Relaxed crystal structures

Ga27As25N2 (P1), relaxed in HSE06:
{"group": "P1", "cell": {"a": 6.844, "b": 11.867, "c": 16.274, "alpha": 108.82, "beta": 94.23, "gamma": 106.65}, "sites": [["Ga", "1a", 0, 0, 0], ["Ga", "1a", 0.0054, 0.7775, 0.5768], ["Ga", "1a", 0.044, 0.2535, 0.4526], ["Ga", "1a", 0.0698, 0.5142, 0.8889], ["Ga", "1a", 0.1241, 0.7804, 0.3458], ["Ga", "1a", 0.1502, 0.0232, 0.758], ["Ga", "1a", 0.1915, 0.2962, 0.2287], ["Ga", "1a", 0.2121, 0.5562, 0.6737], ["Ga", "1a", 0.259, 0.8119, 0.1153], ["Ga", "1a", 0.3182, 0.0823, 0.5841], ["Ga", "1a", 0.3307, 0.3273, 0.9963], ["Ga", "1a", 0.3936, 0.5934, 0.4579], ["Ga", "1a", 0.4007, 0.852, 0.8919], ["Ga", "1a", 0.4477, 0.1089, 0.3434], ["Ga", "1a", 0.4815, 0.3495, 0.7581], ["Ga", "1a", 0.5042, 0.9003, 0.6689], ["Ga", "1a", 0.5243, 0.6267, 0.2272], ["Ga", "1a", 0.5962, 0.1506, 0.1205], ["Ga", "1a", 0.6142, 0.38, 0.5746], ["Ga", "1a", 0.6612, 0.6575, 0.997], ["Ga", "1a", 0.7141, 0.9264, 0.452], ["Ga", "1a", 0.7398, 0.1814, 0.8907], ["Ga", "1a", 0.7898, 0.4509, 0.3532], ["Ga", "1a", 0.8083, 0.7044, 0.7773], ["Ga", "1a", 0.8326, 0.2269, 0.6675], ["Ga", "1a", 0.8548, 0.9578, 0.224], ["Ga", "1a", 0.9288, 0.4807, 0.1195], ["As", "1a", 0.0148, 0.3786, 0.9765], ["As", "1a", 0.0767, 0.6492, 0.4359], ["As", "1a", 0.0883, 0.9003, 0.8571], ["As", "1a", 0.1324, 0.1536, 0.3105], ["As", "1a", 0.1539, 0.4056, 0.7478], ["As", "1a", 0.2091, 0.6772, 0.2031], ["As", "1a", 0.2796, 0.1946, 0.0863], ["As", "1a", 0.3216, 0.4476, 0.5389], ["As", "1a", 0.3471, 0.7099, 0.9742], ["As", "1a", 0.3971, 0.9792, 0.4357], ["As", "1a", 0.4204, 0.2219, 0.852], ["As", "1a", 0.4722, 0.4913, 0.3148], ["As", "1a", 0.489, 0.7551, 0.7507], ["As", "1a", 0.5374, 0.0068, 0.2019], ["As", "1a", 0.6103, 0.5227, 0.0847], ["As", "1a", 0.6576, 0.7971, 0.5424], ["As", "1a", 0.6817, 0.0471, 0.9783], ["As", "1a", 0.7248, 0.3014, 0.4321], ["As", "1a", 0.7455, 0.5537, 0.8535], ["As", "1a", 0.8044, 0.8224, 0.3115], ["As", "1a", 0.8191, 0.0809, 0.7468], ["As", "1a", 0.8751, 0.3468, 0.2086], ["As", "1a", 0.8988, 0.5996, 0.6396], ["As", "1a", 0.942, 0.8552, 0.0813], ["As", "1a", 0.9884, 0.1223, 0.5429], ["N", "1a", 0.2452, 0.9448, 0.6453], ["N", "1a", 0.5617, 0.2587, 0.6445]]}

Zr2GaN (P63/mmc), relaxed in HSE06:
{"group": "P6_3/mmc", "cell": {"a": 3.247, "c": 14.011}, "sites": [["Zr", "4f", "1/3", "2/3", 0.5897], ["Ga", "2c", "1/3", "2/3", 0.25], ["N", "2a", 0, 0, 0]]}

Ga27As26N (F-43m), relaxed in HSE06:
{"group": "F-43m", "cell": {"a": 16.914}, "sites": [["N", "4a", 0, 0, 0], ["As", "48h", 0.1636, 0.1636, 1.0003], ["As", "24f", 0.3328, 0, 0], ["As", "16e", 0.3337, 0.3337, 0.3337], ["As", "16e", 0.6667, 0.6667, 0.6667], ["Ga", "16e", 0.0712, 0.0712, 0.0712], ["Ga", "16e", 0.4172, 0.4172, 0.4172], ["Ga", "4d", 0.75, 0.75, 0.75], ["Ga", "24g", 0.0837, 0.25, 0.25], ["Ga", "48h", 0.0837, 0.0837, 0.7505]]}
